Relaxed structures from a DFT study of a free-standing (110) film of 4 cation layers cut from rutile (P42/mnm) SnO2; 2×1 cell, with 1 NH3 taken up on each face per 43 Å² cell

They can include metastable forms, forms that only their symmetry keeps from distorting, and reference structures, such as a clean host or a free molecule. Many lattices were held, and may come from another functional. Learned potentials proposed many of the starting structures, and made any amorphous part.

A film (6 H, 2 N, 32 O and 16 Sn atoms), relaxed in r2SCAN+rVV10:
56
Lattice="6.4011 0 0 0 6.7145 0 0 0 29.3" pbc="T T F"
H 0.828 0.167 6.998
H 5.583 0.167 6.998
N 0.005 0.515 7.478
H 0.004 1.562 7.487
O 0.004 3.246 8.213
O 3.205 3.33 8.209
Sn 1.619 3.387 9.422
Sn 4.791 3.387 9.422
O 1.62 5.493 9.417
O 4.79 5.493 9.417
O 1.658 1.302 9.636
O 4.753 1.302 9.636
Sn 0.005 0.057 9.66
Sn 3.205 0.003 9.824
O 0.005 3.447 10.824
O 3.205 3.484 10.846
O 0.005 6.712 11.704
O 3.205 6.681 11.788
O 1.609 2.07 12.927
O 4.802 2.07 12.927
Sn 0.005 3.385 12.86
Sn 3.205 3.396 12.865
O 1.599 4.693 12.977
O 4.812 4.693 12.977
Sn 1.594 0.024 13.078
Sn 4.816 0.024 13.078
O 0.005 0.032 14.354
O 3.205 0.023 14.358
O 0.005 3.384 14.941
O 3.206 3.393 14.945
Sn 1.616 3.385 16.221
Sn 4.795 3.385 16.221
O 1.612 1.34 16.32
O 4.8 1.34 16.32
Sn 0.005 0.043 16.434
Sn 3.206 0.033 16.439
O 1.602 5.431 16.374
O 4.81 5.431 16.374
O 0.005 3.329 17.512
O 3.206 3.361 17.595
O 0.005 0.136 18.453
O 3.206 0.098 18.475
Sn 0.005 3.372 19.475
Sn 3.206 3.426 19.639
O 1.553 4.67 19.664
O 4.859 4.67 19.663
Sn 1.591 0.041 19.877
Sn 4.82 0.041 19.877
O 1.591 2.147 19.881
O 4.821 2.147 19.881
O 3.206 6.614 21.086
O 0.005 6.703 21.09
N 3.207 3.882 21.821
H 3.206 4.928 21.814
H 2.385 3.532 22.302
H 4.031 3.533 22.3

A film (6 H, 2 N, 32 O and 16 Sn atoms), relaxed in r2SCAN+rVV10:
56
Lattice="6.4011 0 0 0 6.7145 0 0 0 29.1" pbc="T T F"
H 3.976 0.049 6.993
H 3.156 4.057 7.221
O 3.12 0.249 7.385
H 3.156 2.403 7.39
N 3.179 3.296 7.896
O 6.389 3.35 8.037
Sn 1.53 3.378 9.285
Sn 4.844 3.376 9.278
O 1.565 5.457 9.333
O 4.825 5.463 9.279
Sn 3.189 0.043 9.385
O 1.545 1.307 9.441
O 4.848 1.306 9.433
Sn 6.398 0.009 9.604
O 3.195 3.394 10.591
O 6.387 3.426 10.698
O 3.198 6.708 11.471
O 6.392 6.686 11.575
O 1.6 2.053 12.735
O 4.788 2.053 12.741
Sn 3.195 3.362 12.652
Sn 6.394 3.369 12.713
Sn 1.614 0.001 12.843
Sn 4.776 0.002 12.848
O 1.607 4.667 12.754
O 4.782 4.668 12.757
O 3.193 6.708 14.139
O 6.397 6.71 14.132
O 3.195 3.373 14.746
O 6.396 3.376 14.759
Sn 1.613 3.361 16.031
Sn 4.778 3.361 16.029
O 1.604 1.317 16.105
O 4.787 1.317 16.103
Sn 3.195 0.009 16.228
Sn 6.396 0.017 16.201
O 1.597 5.406 16.172
O 4.794 5.406 16.17
O 6.396 3.299 17.312
O 3.196 3.328 17.403
O 6.397 0.113 18.23
O 3.197 0.08 18.263
Sn 6.397 3.346 19.275
Sn 3.197 3.398 19.448
O 1.545 4.643 19.455
O 4.848 4.643 19.456
Sn 1.581 0.015 19.659
Sn 4.812 0.015 19.659
O 1.581 2.121 19.688
O 4.812 2.122 19.688
O 3.196 6.585 20.869
O 6.397 6.669 20.872
N 3.196 3.869 21.625
H 3.196 4.916 21.606
H 2.373 3.524 22.107
H 4.019 3.524 22.107

A film (6 H, 2 N, 32 O and 16 Sn atoms), relaxed in r2SCAN+rVV10:
56
Lattice="6.4011 0 0 0 6.7145 0 0 0 28.9" pbc="T T F"
H 5.619 0.06 6.987
H 0.037 4.063 7.239
O 0.073 0.26 7.382
H 0.037 2.408 7.403
N 0.014 3.3 7.912
O 3.206 3.345 8.054
Sn 1.663 3.38 9.302
Sn 4.751 3.379 9.295
O 1.629 5.461 9.326
O 4.77 5.467 9.272
Sn 0.004 0.044 9.379
O 4.749 1.308 9.444
O 1.647 1.309 9.451
Sn 3.197 0.01 9.6
O 6.4 3.409 10.608
O 3.208 3.444 10.715
O 6.399 6.698 11.465
O 3.204 6.674 11.57
O 1.597 2.056 12.724
O 4.806 2.056 12.728
Sn 0 3.363 12.673
Sn 3.202 3.372 12.734
Sn 1.579 0.007 12.835
Sn 4.824 0.008 12.838
O 1.587 4.672 12.787
O 4.816 4.673 12.789
O 0.002 0.037 14.134
O 3.201 0.028 14.118
O 0 3.326 14.765
O 3.202 3.335 14.782
Sn 1.579 3.355 16.062
Sn 4.824 3.356 16.065
O 1.587 5.405 16.111
O 4.816 5.406 16.113
Sn 0.001 0 16.226
O 1.597 1.307 16.172
O 4.806 1.307 16.176
Sn 3.201 6.706 16.166
O 3.199 3.403 17.33
O 0.004 3.38 17.435
O 3.195 6.634 18.185
O 0.003 6.669 18.292
Sn 3.206 3.353 19.3
O 4.756 2.054 19.449
O 1.654 2.055 19.455
Sn 6.399 3.32 19.521
O 1.634 4.611 19.628
O 4.774 4.617 19.574
Sn 1.652 6.699 19.605
Sn 4.74 6.698 19.597
O 3.198 0.019 20.846
N 6.389 0.063 20.988
H 6.366 0.955 21.497
O 6.331 3.104 21.519
H 6.367 6.015 21.661
H 0.785 3.303 21.913

A film (6 H, 2 N, 32 O and 16 Sn atoms), relaxed in r2SCAN+rVV10:
56
Lattice="6.4011 0 0 0 6.7145 0 0 0 29.1" pbc="T T F"
H 3.978 0.053 6.994
H 3.152 4.08 7.227
O 3.116 0.236 7.383
H 3.152 2.425 7.381
N 3.175 3.313 7.895
O 6.386 3.362 8.037
Sn 1.526 3.385 9.286
Sn 4.84 3.384 9.278
O 1.56 5.464 9.34
O 4.823 5.47 9.286
Sn 3.186 0.048 9.384
O 1.542 1.314 9.435
O 4.843 1.313 9.425
Sn 6.394 0.017 9.604
O 3.191 3.401 10.59
O 6.383 3.428 10.698
O 3.193 0.003 11.47
O 6.387 6.699 11.573
O 1.595 2.061 12.736
O 4.783 2.061 12.741
Sn 3.19 3.37 12.651
Sn 6.389 3.376 12.713
Sn 1.608 0.009 12.842
Sn 4.77 0.01 12.848
O 1.601 4.675 12.752
O 4.777 4.676 12.756
O 6.391 0.002 14.131
O 3.188 6.714 14.138
O 3.188 3.379 14.745
O 6.39 3.381 14.759
Sn 1.607 3.365 16.03
Sn 4.772 3.365 16.029
O 1.598 1.321 16.104
O 4.78 1.32 16.102
Sn 3.189 0.012 16.228
Sn 6.39 0.02 16.2
O 1.59 5.41 16.17
O 4.788 5.41 16.168
O 6.389 3.301 17.311
O 3.189 3.331 17.402
O 6.389 0.114 18.228
O 3.189 0.081 18.261
Sn 6.389 3.346 19.273
Sn 3.189 3.398 19.447
O 1.537 4.643 19.453
O 4.841 4.643 19.454
Sn 1.573 0.015 19.657
Sn 4.805 0.015 19.658
O 1.573 2.121 19.684
O 4.805 2.121 19.685
O 3.189 6.585 20.867
O 6.39 6.669 20.87
N 3.189 3.868 21.622
H 3.189 4.916 21.603
H 2.367 3.523 22.106
H 4.013 3.524 22.105

A film (6 H, 2 N, 32 O and 16 Sn atoms), relaxed in r2SCAN+rVV10:
56
Lattice="6.4011 0 0 0 6.7145 0 0 0 28.9" pbc="T T F"
H 3.202 5.49 6.992
H 0.004 2.561 7.067
H 0.004 4.193 7.093
O 3.2 6.449 7.14
N 0.003 3.367 7.686
O 3.203 3.463 7.88
O 1.558 1.263 9.067
O 4.849 1.262 9.065
Sn 1.639 3.34 9.109
Sn 4.769 3.34 9.108
Sn 3.203 6.662 9.106
O 1.514 5.402 9.247
O 4.893 5.402 9.245
Sn 0.003 0.011 9.426
O 0.003 3.257 10.429
O 3.204 3.286 10.492
O 3.204 0.022 11.236
O 0.003 0.071 11.386
Sn 0.003 3.345 12.487
Sn 3.204 3.36 12.507
O 1.597 4.663 12.507
O 4.81 4.663 12.507
O 1.609 2.05 12.598
O 4.798 2.05 12.598
Sn 1.626 6.712 12.635
Sn 4.781 6.712 12.636
O 0.003 6.681 13.93
O 3.204 6.671 13.929
O 0.003 3.407 14.556
O 3.204 3.421 14.566
Sn 1.614 3.374 15.838
Sn 4.794 3.374 15.838
O 1.617 1.329 15.882
O 4.791 1.328 15.882
Sn 0.003 0.03 15.993
Sn 3.204 0.018 16.026
O 1.604 5.418 15.991
O 4.803 5.418 15.991
O 0.003 3.295 17.121
O 3.204 3.331 17.206
O 0.003 0.144 18.024
O 3.204 0.11 18.06
Sn 0.004 3.364 19.085
O 1.553 4.662 19.246
O 4.856 4.663 19.246
Sn 3.204 3.416 19.25
Sn 1.588 0.034 19.454
Sn 4.82 0.034 19.454
O 1.588 2.141 19.501
O 4.82 2.141 19.501
O 3.204 6.602 20.665
O 0.003 6.68 20.667
N 3.205 3.902 21.422
H 3.204 4.951 21.394
H 2.382 3.561 21.908
H 4.028 3.562 21.906

A film (6 H, 2 N, 32 O and 16 Sn atoms), relaxed in r2SCAN+rVV10:
56
Lattice="6.4011 0 0 0 6.7145 0 0 0 29.3" pbc="T T F"
H 0.808 0.265 7.022
H 5.585 0.267 7.023
N 6.398 0.628 7.516
H 6.399 2.266 7.75
O 6.399 3.215 8.174
O 3.198 3.309 8.219
O 1.618 5.463 9.402
O 4.778 5.463 9.402
Sn 6.398 0.068 9.535
Sn 1.647 3.376 9.462
Sn 4.748 3.376 9.462
O 1.67 1.308 9.677
O 4.725 1.308 9.676
Sn 3.198 6.701 9.785
O 6.398 3.437 10.776
O 3.198 3.496 10.87
O 6.398 6.688 11.633
O 3.198 6.637 11.75
Sn 6.398 3.362 12.842
O 1.599 2.052 12.89
O 4.796 2.052 12.89
Sn 3.198 3.377 12.879
Sn 1.579 0.001 13.015
Sn 4.816 0.001 13.015
O 1.583 4.666 12.956
O 4.812 4.666 12.957
O 3.198 0.002 14.307
O 6.398 0.014 14.305
O 3.198 3.364 14.935
O 6.398 3.35 14.922
Sn 1.605 3.356 16.205
Sn 4.791 3.356 16.205
O 1.604 1.313 16.285
O 4.792 1.313 16.285
O 1.593 5.402 16.335
O 4.803 5.402 16.335
Sn 3.198 0.004 16.386
Sn 6.398 0.015 16.386
O 6.398 3.299 17.494
O 3.198 3.331 17.572
O 3.198 0.067 18.428
O 6.398 0.105 18.408
Sn 6.399 3.341 19.457
Sn 3.198 3.396 19.616
O 1.545 4.639 19.635
O 4.851 4.639 19.635
Sn 1.584 0.011 19.832
Sn 4.812 0.011 19.832
O 1.584 2.117 19.857
O 4.812 2.117 19.857
O 3.198 6.583 21.042
O 6.398 6.671 21.045
N 3.199 3.859 21.796
H 3.199 4.906 21.781
H 2.377 3.512 22.278
H 4.023 3.513 22.276
